Relaxed structures from a DFT study of these cases:
- a 2-atom Au cluster on α-cristobalite SiO2(101) with 4.9 F per nm²
- a single Au adatom on α-cristobalite SiO2(101) with 4.9 F per nm²
- a 3-atom Au cluster on α-cristobalite SiO2(101) with 4.9 F per nm²
- a 4-atom Au cluster on α-cristobalite SiO2(101) with 4.9 F per nm²
- a 5-atom Au cluster on α-cristobalite SiO2(101) with 4.9 F per nm²
- a 6-atom Au cluster on α-cristobalite SiO2(101) with 4.9 F per nm²

They can include metastable forms and reference structures, such as a clean host or a free molecule. Learned potentials proposed many of the starting structures, and made any amorphous part.

A slab (AuF8H8O56Si32, net moment 1 μB), relaxed in r2SCAN+rVV10 with the first 40 atoms held:
105
Lattice="12.8567 0 0 -2.0524 12.6918 0 0 0 26.7" pbc="T T F"
H 7.08 2.814 2
H 3.353 5.987 2
H -0.375 9.16 2
H 8.755 12.333 2
H 1.73 0.184 2.474
H 10.859 3.357 2.474
H 7.132 6.53 2.474
H 3.405 9.703 2.474
O 5.86 1.102 3.332
O 2.133 4.275 3.332
O 11.262 7.448 3.332
O 7.535 10.621 3.332
Si 6.589 2.542 3.355
Si 2.862 5.715 3.355
Si -0.866 8.888 3.355
Si 8.264 12.061 3.355
Si 2.254 0.294 3.843
O 9.267 0.518 3.774
Si 11.383 3.467 3.843
O 5.539 3.691 3.774
Si 7.656 6.64 3.843
O 1.812 6.864 3.774
Si 3.929 9.813 3.843
O 10.941 10.037 3.774
O 0 2.816 3.898
O 9.129 5.989 3.898
O 5.402 9.162 3.898
O 1.675 12.335 3.898
Si 5.232 0.017 4.345
O 2.383 1.84 4.29
Si 1.505 3.19 4.345
O 11.512 5.013 4.29
Si 10.634 6.363 4.345
O 7.785 8.186 4.29
Si 6.907 9.536 4.345
O 4.058 11.359 4.29
O 7.806 2.578 4.414
O 4.078 5.75 4.414
O 0.351 8.923 4.414
O 9.48 12.096 4.414
Si 9.103 1.719 4.845
Si 5.377 4.891 4.845
Si 1.649 8.065 4.846
Si 10.778 11.238 4.846
O 10.408 2.673 4.866
O 6.68 5.848 4.865
O 2.953 9.02 4.865
O -0.774 12.192 4.865
O 5.259 0.648 5.833
O 1.533 3.82 5.833
O 10.665 6.996 5.831
O 6.937 10.17 5.831
O 8.901 1.124 6.331
O 5.187 4.29 6.329
O 1.448 7.471 6.332
O 10.576 10.643 6.331
Si 4.708 0.379 7.324
O 0.236 2.114 7.322
Si 0.978 3.55 7.323
O 9.372 5.29 7.32
Si 10.112 6.726 7.322
O 5.632 8.475 7.321
Si 6.383 9.905 7.322
O 1.919 11.633 7.328
O 3.659 1.533 7.735
O -0.066 4.709 7.731
O 9.067 7.883 7.73
O 5.344 11.068 7.73
Si 9.516 1.281 7.819
Si 5.796 4.457 7.819
Si 2.058 7.625 7.822
Si -1.668 10.798 7.82
O 10.984 0.615 7.884
O 7.266 3.797 7.902
O 3.529 6.966 7.889
O -0.197 10.139 7.886
O 9.669 2.836 8.226
O 5.94 6.021 8.197
O 2.203 9.179 8.235
O -1.523 12.352 8.233
Si 12.49 0.993 8.307
Si 8.777 4.17 8.311
Si 5.037 7.347 8.302
Si 1.309 10.513 8.311
O 5.925 0.427 8.382
O 2.191 3.589 8.385
O 11.327 6.767 8.381
O 7.6 9.94 8.381
O 8.531 0.519 8.838
Si 3.496 2.741 8.794
O 4.798 3.685 8.819
Si -0.228 5.913 8.795
O 1.075 6.854 8.835
Si 8.902 9.087 8.795
O 10.205 10.028 8.835
Si 5.176 12.269 8.796
F 12.522 1.553 9.775
F 8.844 4.731 9.78
F 5.081 7.9 9.773
F 1.34 11.072 9.779
F 3.299 2.161 10.235
F -0.44 5.324 10.23
F 8.689 8.497 10.229
F 4.965 11.678 10.231
Au 6.055 5.053 11.241

A slab (AuF8H8O56Si32, net moment 1 μB), relaxed in r2SCAN+rVV10 with the first 40 atoms held:
105
Lattice="12.8567 0 0 -2.0524 12.6918 0 0 0 26.7" pbc="T T F"
H 7.08 2.814 2
H 3.353 5.987 2
H -0.375 9.16 2
H 8.755 12.333 2
H 1.73 0.184 2.474
H 10.859 3.357 2.474
H 7.132 6.53 2.474
H 3.405 9.703 2.474
O 5.86 1.102 3.332
O 2.133 4.275 3.332
O 11.262 7.448 3.332
O 7.535 10.621 3.332
Si 6.589 2.542 3.355
Si 2.862 5.715 3.355
Si -0.866 8.888 3.355
Si 8.264 12.061 3.355
Si 2.254 0.294 3.843
O 9.267 0.518 3.774
Si 11.383 3.467 3.843
O 5.539 3.691 3.774
Si 7.656 6.64 3.843
O 1.812 6.864 3.774
Si 3.929 9.813 3.843
O 10.941 10.037 3.774
O 0 2.816 3.898
O 9.129 5.989 3.898
O 5.402 9.162 3.898
O 1.675 12.335 3.898
Si 5.232 0.017 4.345
O 2.383 1.84 4.29
Si 1.505 3.19 4.345
O 11.512 5.013 4.29
Si 10.634 6.363 4.345
O 7.785 8.186 4.29
Si 6.907 9.536 4.345
O 4.058 11.359 4.29
O 7.806 2.578 4.414
O 4.078 5.75 4.414
O 0.351 8.923 4.414
O 9.48 12.096 4.414
Si 9.104 1.719 4.845
Si 5.376 4.892 4.846
Si 1.649 8.065 4.846
Si 10.778 11.238 4.846
O 10.408 2.673 4.866
O 6.68 5.847 4.865
O 2.953 9.02 4.865
O -0.774 12.192 4.865
O 5.266 0.647 5.833
O 1.537 3.819 5.833
O 10.665 6.995 5.832
O 6.935 10.168 5.832
O 8.899 1.128 6.331
O 5.176 4.296 6.331
O 1.449 7.469 6.33
O 10.577 10.647 6.333
Si 4.721 0.374 7.326
O 0.261 2.099 7.324
Si 0.991 3.54 7.325
O 9.377 5.283 7.318
Si 10.117 6.719 7.324
O 5.645 8.458 7.322
Si 6.391 9.89 7.324
O 1.933 11.628 7.326
O 3.676 1.529 7.739
O -0.057 4.694 7.739
O 9.069 7.869 7.741
O 5.353 11.05 7.745
Si 9.522 1.286 7.815
Si 5.792 4.451 7.819
Si 2.064 7.619 7.819
Si -1.659 10.791 7.82
O 10.994 0.629 7.863
O 7.263 3.791 7.881
O 3.535 6.96 7.881
O -0.184 10.14 7.872
O 9.666 2.837 8.234
O 5.937 6.005 8.232
O 2.211 9.173 8.234
O -1.525 12.342 8.25
Si 12.498 0.989 8.314
Si 8.769 4.168 8.306
Si 5.041 7.336 8.306
Si 1.32 10.508 8.306
O 5.938 0.416 8.383
O 2.209 3.588 8.381
O 11.336 6.756 8.379
O 7.614 9.925 8.375
O 8.539 0.517 8.833
Si 3.511 2.737 8.798
O 4.813 3.679 8.836
Si -0.219 5.904 8.796
O 1.084 6.845 8.833
Si 8.913 9.076 8.806
O 10.234 9.992 8.831
Si 5.188 12.259 8.802
F 12.533 1.574 9.773
F 8.798 4.73 9.773
F 5.072 7.896 9.775
F 1.348 11.065 9.775
F 3.3 2.152 10.235
F -0.431 5.322 10.234
F 8.699 8.481 10.239
F 4.983 11.682 10.243
Au 8.485 11.853 10.792

A slab (AuF8H8O56Si32, net moment 1 μB), relaxed in r2SCAN+rVV10 with the first 40 atoms held:
105
Lattice="12.8567 0 0 -2.0524 12.6918 0 0 0 26.7" pbc="T T F"
H 7.08 2.814 2
H 3.353 5.987 2
H -0.375 9.16 2
H 8.755 12.333 2
H 1.73 0.184 2.474
H 10.859 3.357 2.474
H 7.132 6.53 2.474
H 3.405 9.703 2.474
O 5.86 1.102 3.332
O 2.133 4.275 3.332
O 11.262 7.448 3.332
O 7.535 10.621 3.332
Si 6.589 2.542 3.355
Si 2.862 5.715 3.355
Si -0.866 8.888 3.355
Si 8.264 12.061 3.355
Si 2.254 0.294 3.843
O 9.267 0.518 3.774
Si 11.383 3.467 3.843
O 5.539 3.691 3.774
Si 7.656 6.64 3.843
O 1.812 6.864 3.774
Si 3.929 9.813 3.843
O 10.941 10.037 3.774
O 0 2.816 3.898
O 9.129 5.989 3.898
O 5.402 9.162 3.898
O 1.675 12.335 3.898
Si 5.232 0.017 4.345
O 2.383 1.84 4.29
Si 1.505 3.19 4.345
O 11.512 5.013 4.29
Si 10.634 6.363 4.345
O 7.785 8.186 4.29
Si 6.907 9.536 4.345
O 4.058 11.359 4.29
O 7.806 2.578 4.414
O 4.078 5.75 4.414
O 0.351 8.923 4.414
O 9.48 12.096 4.414
Si 9.104 1.718 4.846
Si 5.376 4.892 4.846
Si 1.649 8.065 4.846
Si 10.778 11.238 4.844
O 10.408 2.673 4.866
O 6.68 5.847 4.866
O 2.954 9.019 4.866
O -0.774 12.192 4.866
O 5.263 0.644 5.834
O 1.537 3.822 5.832
O 10.664 6.994 5.833
O 6.941 10.165 5.834
O 8.903 1.123 6.331
O 5.176 4.296 6.33
O 1.446 7.475 6.333
O 10.571 10.648 6.33
Si 4.722 0.355 7.326
O 0.256 2.091 7.301
Si 0.989 3.531 7.321
O 9.376 5.271 7.311
Si 10.119 6.705 7.323
O 5.668 8.442 7.321
Si 6.398 9.883 7.326
O 1.949 11.601 7.319
O 3.667 1.5 7.746
O -0.067 4.672 7.746
O 5.349 11.032 7.745
Si 9.52 1.271 7.819
Si 5.79 4.438 7.819
Si 2.067 7.609 7.821
O 9.078 7.859 7.751
Si -1.66 10.797 7.813
O 10.992 0.612 7.877
O 7.262 3.78 7.88
O 3.544 6.962 7.867
O -0.186 10.142 7.853
O 9.663 2.823 8.239
O 5.936 5.99 8.244
O -1.518 12.345 8.245
Si 12.498 0.988 8.301
Si 8.769 4.157 8.304
Si 5.048 7.329 8.305
O 2.196 9.156 8.265
Si 1.316 10.499 8.311
O 5.941 0.406 8.38
O 2.205 3.566 8.379
O 11.342 6.735 8.375
O 7.617 9.925 8.383
O 8.546 0.491 8.834
Si 3.507 2.716 8.798
O 4.811 3.657 8.828
Si -0.217 5.884 8.805
O 1.107 6.797 8.825
Si 8.917 9.073 8.802
O 10.22 10.017 8.83
Si 5.188 12.245 8.8
F 12.53 1.569 9.761
F 8.802 4.729 9.767
F 5.072 7.896 9.77
F 1.34 11.096 9.767
F 3.297 2.14 10.239
F -0.43 5.296 10.241
F 8.712 8.502 10.246
F 4.976 11.665 10.239
Au -0.633 8.67 10.78

A slab (AuF8H8O56Si32, net moment 1 μB), relaxed in PBEsol with the first 40 atoms held:
105
Lattice="12.8567 0 0 -2.0524 12.6918 0 0 0 26.7" pbc="T T F"
H 7.08 2.814 2
H 3.353 5.987 2
H -0.375 9.16 2
H 8.755 12.333 2
H 1.73 0.184 2.474
H 10.859 3.357 2.474
H 7.132 6.53 2.474
H 3.405 9.703 2.474
O 5.86 1.102 3.332
O 2.133 4.275 3.332
O 11.262 7.448 3.332
O 7.535 10.621 3.332
Si 6.589 2.542 3.355
Si 2.862 5.715 3.355
Si -0.866 8.888 3.355
Si 8.264 12.061 3.355
Si 2.254 0.294 3.843
O 9.267 0.518 3.774
Si 11.383 3.467 3.843
O 5.539 3.691 3.774
Si 7.656 6.64 3.843
O 1.812 6.864 3.774
Si 3.929 9.813 3.843
O 10.941 10.037 3.774
O 0 2.816 3.898
O 9.129 5.989 3.898
O 5.402 9.162 3.898
O 1.675 12.335 3.898
Si 5.232 0.017 4.345
O 2.383 1.84 4.29
Si 1.505 3.19 4.345
O 11.512 5.013 4.29
Si 10.634 6.363 4.345
O 7.785 8.186 4.29
Si 6.907 9.536 4.345
O 4.058 11.359 4.29
O 7.806 2.578 4.414
O 4.078 5.75 4.414
O 0.351 8.923 4.414
O 9.48 12.096 4.414
Si 9.106 1.718 4.858
O 10.414 2.675 4.882
Si 5.379 4.891 4.858
O 6.686 5.848 4.882
Si 1.652 8.064 4.859
O 2.96 9.021 4.882
Si 10.781 11.237 4.858
O -0.768 12.194 4.882
O 5.263 0.639 5.846
O 1.536 3.816 5.844
O 10.662 6.987 5.845
O 6.94 10.16 5.845
O 8.904 1.129 6.354
O 5.177 4.301 6.354
O 1.449 7.48 6.357
O 10.574 10.652 6.355
Si 4.725 0.365 7.35
Si 0.993 3.544 7.347
Si 10.124 6.716 7.348
O 0.25 2.104 7.355
O 9.373 5.281 7.364
O 5.668 8.45 7.37
Si 6.404 9.893 7.35
O 1.944 11.61 7.366
Si 9.525 1.28 7.85
O 3.668 1.521 7.762
O -0.062 4.699 7.762
O 9.079 7.88 7.766
Si -1.654 10.805 7.848
O 5.349 11.051 7.761
O 10.995 0.603 7.913
O 7.266 3.77 7.914
Si 5.796 4.447 7.85
O 3.55 6.953 7.901
Si 2.075 7.62 7.851
O -0.182 10.133 7.892
O 9.684 2.833 8.282
O 5.958 6 8.286
O 2.222 9.168 8.304
O -1.497 12.356 8.287
O 5.947 0.433 8.411
Si 12.499 0.993 8.358
O 2.213 3.596 8.411
Si 8.769 4.161 8.36
O 11.348 6.766 8.407
Si 5.051 7.333 8.36
O 7.625 9.956 8.412
Si 1.319 10.505 8.368
Si 3.511 2.729 8.832
Si -0.212 5.902 8.843
Si 8.92 9.086 8.837
Si 5.191 12.256 8.834
O 8.552 0.508 8.882
O 4.819 3.673 8.878
O 1.118 6.817 8.877
O 10.228 10.034 8.883
F 12.519 1.554 9.834
F 8.79 4.715 9.838
F 5.065 7.884 9.84
F 1.342 11.091 9.835
F 3.293 2.148 10.279
F -0.433 5.296 10.28
F 8.696 8.507 10.284
F 4.971 11.671 10.279
Au -0.573 8.629 10.877

A slab (AuF8H8O56Si32, net moment 1 μB), relaxed in rev-vdW-DF2 with the first 40 atoms held:
105
Lattice="12.8567 0 0 -2.0524 12.6918 0 0 0 26.7" pbc="T T F"
H 7.08 2.814 2
H 3.353 5.987 2
H -0.375 9.16 2
H 8.755 12.333 2
H 1.73 0.184 2.474
H 10.859 3.357 2.474
H 7.132 6.53 2.474
H 3.405 9.703 2.474
O 5.86 1.102 3.332
O 2.133 4.275 3.332
O 11.262 7.448 3.332
O 7.535 10.621 3.332
Si 6.589 2.542 3.355
Si 2.862 5.715 3.355
Si -0.866 8.888 3.355
Si 8.264 12.061 3.355
Si 2.254 0.294 3.843
O 9.267 0.518 3.774
Si 11.383 3.467 3.843
O 5.539 3.691 3.774
Si 7.656 6.64 3.843
O 1.812 6.864 3.774
Si 3.929 9.813 3.843
O 10.941 10.037 3.774
O 0 2.816 3.898
O 9.129 5.989 3.898
O 5.402 9.162 3.898
O 1.675 12.335 3.898
Si 5.232 0.017 4.345
O 2.383 1.84 4.29
Si 1.505 3.19 4.345
O 11.512 5.013 4.29
Si 10.634 6.363 4.345
O 7.785 8.186 4.29
Si 6.907 9.536 4.345
O 4.058 11.359 4.29
O 7.806 2.578 4.414
O 4.078 5.75 4.414
O 0.351 8.923 4.414
O 9.48 12.096 4.414
Si 9.105 1.714 4.865
O 10.415 2.674 4.892
Si 5.377 4.888 4.865
O 6.688 5.848 4.892
Si 1.65 8.061 4.865
O 2.961 9.02 4.892
Si 10.779 11.234 4.865
O -0.766 12.193 4.892
O 5.264 0.654 5.844
O 1.537 3.827 5.844
O 10.664 7 5.844
O 6.939 10.173 5.844
O 8.893 1.111 6.357
O 5.166 4.284 6.356
O 1.437 7.462 6.359
O 10.566 10.633 6.358
Si 4.704 0.365 7.34
O 0.241 2.087 7.324
Si 0.972 3.54 7.338
O 9.366 5.266 7.332
Si 10.104 6.714 7.341
O 5.652 8.437 7.336
Si 6.38 9.89 7.342
O 1.93 11.6 7.328
O -0.096 4.689 7.749
O 3.633 1.514 7.752
O 9.043 7.87 7.756
O 5.313 11.042 7.752
O 10.991 0.573 7.913
Si 9.519 1.256 7.855
O 7.262 3.743 7.915
Si 5.79 4.426 7.855
O 3.542 6.922 7.903
Si 2.066 7.598 7.856
O -0.187 10.099 7.904
Si -1.66 10.779 7.853
Si 12.501 0.977 8.342
O 9.689 2.817 8.278
Si 8.772 4.148 8.344
O 5.962 5.985 8.282
Si 5.049 7.32 8.344
O 2.229 9.155 8.295
Si 1.322 10.493 8.346
O -1.492 12.337 8.283
O 5.916 0.428 8.419
O 2.183 3.592 8.42
O 11.32 6.767 8.417
O 7.593 9.95 8.42
Si 3.484 2.719 8.835
Si -0.24 5.89 8.838
Si 8.891 9.074 8.838
Si 5.162 12.245 8.837
O 8.533 0.489 8.885
O 4.802 3.657 8.881
O 1.092 6.809 8.881
O 10.21 10.012 8.885
F 12.528 1.563 9.815
F 8.801 4.727 9.82
F 5.071 7.897 9.82
F 1.354 11.097 9.812
F 3.266 2.121 10.281
F -0.463 5.277 10.278
F 8.668 8.479 10.284
F 4.942 11.645 10.281
Au -0.623 8.686 11.207

A slab (Au2F8H8O56Si32), relaxed in r2SCAN+rVV10 with the first 40 atoms held:
106
Lattice="12.8567 0 0 -2.0524 12.6918 0 0 0 26.7" pbc="T T F"
H 7.08 2.814 2
H 3.353 5.987 2
H -0.375 9.16 2
H 8.755 12.333 2
H 1.73 0.184 2.474
H 10.859 3.357 2.474
H 7.132 6.53 2.474
H 3.405 9.703 2.474
O 5.86 1.102 3.332
O 2.133 4.275 3.332
O 11.262 7.448 3.332
O 7.535 10.621 3.332
Si 6.589 2.542 3.355
Si 2.862 5.715 3.355
Si -0.866 8.888 3.355
Si 8.264 12.061 3.355
Si 2.254 0.294 3.843
O 9.267 0.518 3.774
Si 11.383 3.467 3.843
O 5.539 3.691 3.774
Si 7.656 6.64 3.843
O 1.812 6.864 3.774
Si 3.929 9.813 3.843
O 10.941 10.037 3.774
O 0 2.816 3.898
O 9.129 5.989 3.898
O 5.402 9.162 3.898
O 1.675 12.335 3.898
Si 5.232 0.017 4.345
O 2.383 1.84 4.29
Si 1.505 3.19 4.345
O 11.512 5.013 4.29
Si 10.634 6.363 4.345
O 7.785 8.186 4.29
Si 6.907 9.536 4.345
O 4.058 11.359 4.29
O 7.806 2.578 4.414
O 4.078 5.75 4.414
O 0.351 8.923 4.414
O 9.48 12.096 4.414
Si 9.104 1.718 4.846
Si 5.376 4.892 4.846
Si 1.649 8.064 4.847
Si 10.777 11.238 4.845
O 10.408 2.673 4.866
O 6.68 5.847 4.866
O 2.952 9.02 4.867
O -0.773 12.191 4.866
O 5.266 0.65 5.832
O 1.544 3.819 5.832
O 10.662 6.994 5.833
O 6.935 10.17 5.83
O 8.902 1.125 6.332
O 5.179 4.297 6.332
O 1.447 7.471 6.333
O 10.566 10.651 6.332
Si 4.723 0.384 7.326
O 0.249 2.112 7.322
Si 0.985 3.551 7.321
O 9.367 5.287 7.321
Si 10.117 6.719 7.327
O 5.647 8.463 7.323
Si 6.389 9.898 7.323
O 1.94 11.633 7.332
O 3.671 1.534 7.736
O -0.061 4.709 7.715
O 9.075 7.877 7.744
O 5.343 11.056 7.734
Si 9.521 1.28 7.819
Si 5.791 4.454 7.822
Si 2.06 7.609 7.824
O -0.192 10.157 7.841
Si -1.673 10.803 7.819
O 10.991 0.621 7.882
O 7.26 3.79 7.894
O 3.537 6.964 7.88
O 9.664 2.835 8.234
O 5.939 6.009 8.233
O 2.204 9.17 8.236
O -1.517 12.354 8.24
Si 12.497 0.997 8.31
Si 8.769 4.167 8.31
Si 5.042 7.341 8.307
Si 1.312 10.5 8.281
O 5.939 0.429 8.383
O 2.2 3.591 8.382
O 11.333 6.749 8.384
O 7.607 9.941 8.376
O 8.543 0.507 8.838
Si 3.503 2.743 8.796
O 4.806 3.684 8.836
Si -0.223 5.899 8.802
O 1.092 6.823 8.837
Si 8.906 9.086 8.802
O 10.204 10.033 8.833
Si 5.186 12.262 8.797
F 12.526 1.56 9.777
F 8.809 4.729 9.779
F 5.072 7.901 9.775
F 1.356 11.086 9.766
F 3.294 2.149 10.231
F -0.427 5.245 10.212
F 8.658 8.504 10.236
F 4.966 11.674 10.232
Au 0.007 9.476 11.034
Au 11.334 7.715 11.83

A slab (Au2F8H8O56Si32), relaxed in r2SCAN+rVV10 with the first 40 atoms held:
106
Lattice="12.8567 0 0 -2.0524 12.6918 0 0 0 26.7" pbc="T T F"
H 7.08 2.814 2
H 3.353 5.987 2
H -0.375 9.16 2
H 8.755 12.333 2
H 1.73 0.184 2.474
H 10.859 3.357 2.474
H 7.132 6.53 2.474
H 3.405 9.703 2.474
O 5.86 1.102 3.332
O 2.133 4.275 3.332
O 11.262 7.448 3.332
O 7.535 10.621 3.332
Si 6.589 2.542 3.355
Si 2.862 5.715 3.355
Si -0.866 8.888 3.355
Si 8.264 12.061 3.355
Si 2.254 0.294 3.843
O 9.267 0.518 3.774
Si 11.383 3.467 3.843
O 5.539 3.691 3.774
Si 7.656 6.64 3.843
O 1.812 6.864 3.774
Si 3.929 9.813 3.843
O 10.941 10.037 3.774
O 0 2.816 3.898
O 9.129 5.989 3.898
O 5.402 9.162 3.898
O 1.675 12.335 3.898
Si 5.232 0.017 4.345
O 2.383 1.84 4.29
Si 1.505 3.19 4.345
O 11.512 5.013 4.29
Si 10.634 6.363 4.345
O 7.785 8.186 4.29
Si 6.907 9.536 4.345
O 4.058 11.359 4.29
O 7.806 2.578 4.414
O 4.078 5.75 4.414
O 0.351 8.923 4.414
O 9.48 12.096 4.414
Si 9.103 1.718 4.845
Si 5.376 4.892 4.848
Si 1.652 8.066 4.842
Si 10.778 11.238 4.846
O 10.408 2.674 4.867
O 6.681 5.845 4.865
O 2.953 9.022 4.865
O -0.775 12.193 4.866
O 5.264 0.651 5.83
O 1.53 3.819 5.834
O 10.671 6.98 5.842
O 6.932 10.159 5.836
O 8.898 1.122 6.329
O 5.168 4.306 6.335
O 1.462 7.472 6.327
O 10.574 10.643 6.33
Si 4.696 0.376 7.315
O 0.215 2.11 7.309
Si 0.977 3.534 7.321
O 9.34 5.271 7.299
Si 10.088 6.701 7.321
O 5.636 8.435 7.312
Si 6.37 9.875 7.322
O 1.89 11.638 7.296
O 3.65 1.53 7.722
O -0.059 4.703 7.74
O 9.057 7.87 7.726
O 5.325 11.033 7.732
Si 9.5 1.27 7.823
Si 5.769 4.443 7.831
Si 2.062 7.65 7.818
Si -1.678 10.795 7.822
O 10.97 0.61 7.897
O 7.24 3.78 7.891
O 3.519 6.972 7.925
O -0.207 10.134 7.895
O 9.645 2.825 8.238
O 2.212 9.204 8.22
O -1.536 12.35 8.237
Si 12.479 0.992 8.307
Si 8.747 4.157 8.301
O 5.916 5.994 8.261
Si 5.034 7.337 8.332
Si 1.302 10.526 8.299
O 5.906 0.396 8.382
O 2.182 3.559 8.387
O 11.277 6.708 8.418
O 7.584 9.918 8.385
O 8.511 0.496 8.828
Si 3.49 2.718 8.811
O 4.801 3.644 8.83
Si -0.229 5.92 8.778
O 1.023 6.918 8.808
Si 8.892 9.074 8.792
O 10.192 10.019 8.829
Si 5.159 12.24 8.793
F 12.522 1.569 9.769
F 8.795 4.735 9.764
F 5.113 7.953 9.775
F 1.344 11.097 9.762
F 3.282 2.086 10.227
F -0.351 5.338 10.25
F 8.693 8.477 10.227
F 4.956 11.654 10.231
Au 2.045 5.247 11.162
Au 4.453 5.351 11.708

A slab (Au2F8H8O56Si32), relaxed in r2SCAN+rVV10 with the first 40 atoms held:
106
Lattice="12.8567 0 0 -2.0524 12.6918 0 0 0 26.7" pbc="T T F"
H 7.08 2.814 2
H 3.353 5.987 2
H -0.375 9.16 2
H 8.755 12.333 2
H 1.73 0.184 2.474
H 10.859 3.357 2.474
H 7.132 6.53 2.474
H 3.405 9.703 2.474
O 5.86 1.102 3.332
O 2.133 4.275 3.332
O 11.262 7.448 3.332
O 7.535 10.621 3.332
Si 6.589 2.542 3.355
Si 2.862 5.715 3.355
Si -0.866 8.888 3.355
Si 8.264 12.061 3.355
Si 2.254 0.294 3.843
O 9.267 0.518 3.774
Si 11.383 3.467 3.843
O 5.539 3.691 3.774
Si 7.656 6.64 3.843
O 1.812 6.864 3.774
Si 3.929 9.813 3.843
O 10.941 10.037 3.774
O 0 2.816 3.898
O 9.129 5.989 3.898
O 5.402 9.162 3.898
O 1.675 12.335 3.898
Si 5.232 0.017 4.345
O 2.383 1.84 4.29
Si 1.505 3.19 4.345
O 11.512 5.013 4.29
Si 10.634 6.363 4.345
O 7.785 8.186 4.29
Si 6.907 9.536 4.345
O 4.058 11.359 4.29
O 7.806 2.578 4.414
O 4.078 5.75 4.414
O 0.351 8.923 4.414
O 9.48 12.096 4.414
Si 9.103 1.718 4.846
Si 5.377 4.891 4.849
Si 1.646 8.064 4.845
Si 10.777 11.237 4.847
O 10.407 2.674 4.867
O 6.682 5.846 4.865
O 2.953 9.015 4.869
O -0.774 12.192 4.866
O 5.265 0.645 5.833
O 1.54 3.825 5.83
O 10.663 7 5.829
O 6.956 10.185 5.824
O 8.904 1.123 6.331
O 5.181 4.305 6.337
O 1.422 7.48 6.34
O 10.58 10.64 6.333
Si 4.737 0.347 7.329
O 0.279 2.086 7.313
Si 1.024 3.517 7.326
Si 10.173 6.718 7.337
O 5.756 8.402 7.276
Si 6.432 9.867 7.317
O 1.966 11.589 7.314
O 9.488 5.259 7.38
Si 9.534 1.248 7.816
O 3.676 1.474 7.768
O 7.31 3.811 7.833
Si 5.818 4.429 7.822
O -0.027 4.664 7.765
O 3.593 7.004 7.756
Si 2.112 7.623 7.793
O 9.112 7.843 7.786
Si -1.646 10.786 7.816
O 5.354 10.983 7.759
O 11.012 0.599 7.851
O -0.173 10.127 7.857
O -1.498 12.336 8.24
Si 12.512 0.975 8.298
O 9.675 2.794 8.261
Si 8.805 4.144 8.323
O 5.938 5.974 8.277
O 11.447 6.811 8.331
Si 5.085 7.332 8.281
O 2.205 9.153 8.275
Si 1.325 10.5 8.309
O 5.969 0.383 8.369
O 2.255 3.558 8.361
O 7.654 9.93 8.367
O 8.572 0.445 8.825
Si 3.544 2.701 8.818
O 4.883 3.587 8.818
Si -0.18 5.888 8.794
O 1.195 6.769 8.85
Si 8.941 9.075 8.817
O 10.251 10.005 8.844
Si 5.205 12.21 8.8
F 5.088 7.985 9.709
F 12.521 1.546 9.761
F 8.795 4.687 9.797
F 1.335 11.079 9.769
F -0.448 5.364 10.243
F 4.985 11.65 10.245
F 3.311 2.122 10.252
F 8.713 8.519 10.263
Au 2.66 5.93 10.532
Au 4.349 5.055 12.098

A slab (Au2F8H8O56Si32), relaxed in r2SCAN+rVV10 with the first 40 atoms held:
106
Lattice="12.8567 0 0 -2.0524 12.6918 0 0 0 26.7" pbc="T T F"
H 7.08 2.814 2
H 3.353 5.987 2
H -0.375 9.16 2
H 8.755 12.333 2
H 1.73 0.184 2.474
H 10.859 3.357 2.474
H 7.132 6.53 2.474
H 3.405 9.703 2.474
O 5.86 1.102 3.332
O 2.133 4.275 3.332
O 11.262 7.448 3.332
O 7.535 10.621 3.332
Si 6.589 2.542 3.355
Si 2.862 5.715 3.355
Si -0.866 8.888 3.355
Si 8.264 12.061 3.355
Si 2.254 0.294 3.843
O 9.267 0.518 3.774
Si 11.383 3.467 3.843
O 5.539 3.691 3.774
Si 7.656 6.64 3.843
O 1.812 6.864 3.774
Si 3.929 9.813 3.843
O 10.941 10.037 3.774
O 0 2.816 3.898
O 9.129 5.989 3.898
O 5.402 9.162 3.898
O 1.675 12.335 3.898
Si 5.232 0.017 4.345
O 2.383 1.84 4.29
Si 1.505 3.19 4.345
O 11.512 5.013 4.29
Si 10.634 6.363 4.345
O 7.785 8.186 4.29
Si 6.907 9.536 4.345
O 4.058 11.359 4.29
O 7.806 2.578 4.414
O 4.078 5.75 4.414
O 0.351 8.923 4.414
O 9.48 12.096 4.414
Si 9.103 1.719 4.846
Si 5.377 4.892 4.847
Si 1.649 8.065 4.845
Si 10.778 11.237 4.846
O 10.409 2.67 4.867
O 6.679 5.848 4.864
O 2.953 9.02 4.865
O -0.775 12.192 4.866
O 5.258 0.649 5.833
O 1.529 3.81 5.838
O 10.676 7.018 5.822
O 6.957 10.158 5.833
O 8.899 1.131 6.341
O 5.175 4.306 6.333
O 1.445 7.472 6.331
O 10.567 10.646 6.332
O 9.356 5.3 7.248
Si 4.676 0.386 7.314
O 0.205 2.13 7.342
Si 0.968 3.557 7.33
Si 10.1 6.733 7.301
O 5.586 8.512 7.336
Si 6.386 9.914 7.319
O 1.859 11.655 7.302
O 3.661 1.567 7.723
O -0.065 4.731 7.721
O 9.054 7.892 7.712
O 5.393 11.134 7.678
Si 9.507 1.329 7.824
Si 5.779 4.486 7.826
Si 2.04 7.644 7.825
Si -1.69 10.803 7.826
O 10.954 0.634 7.94
O 7.256 3.842 7.887
O 3.507 6.98 7.915
O -0.222 10.14 7.904
O 9.665 2.883 8.213
O 5.922 6.048 8.214
O 2.192 9.204 8.217
O -1.549 12.36 8.233
Si 12.476 1.005 8.333
Si 8.765 4.222 8.295
Si 5.015 7.369 8.32
Si 1.286 10.53 8.303
O 5.879 0.388 8.39
O 2.177 3.594 8.396
O 11.297 6.762 8.382
O 7.581 9.931 8.4
Si 3.497 2.762 8.802
O 4.782 3.725 8.831
Si -0.246 5.927 8.793
O 1.042 6.89 8.837
Si 8.89 9.077 8.796
O 10.182 10.034 8.838
Si 5.15 12.269 8.791
O 8.482 0.594 8.869
F 8.882 4.877 9.717
F 12.53 1.555 9.803
F 5.065 7.919 9.791
F 1.341 11.096 9.768
F 3.297 2.158 10.231
F -0.446 5.327 10.225
F 8.689 8.472 10.225
F 4.994 11.592 10.194
Au 7.66 2.011 10.588
Au 6.54 3.518 12.182
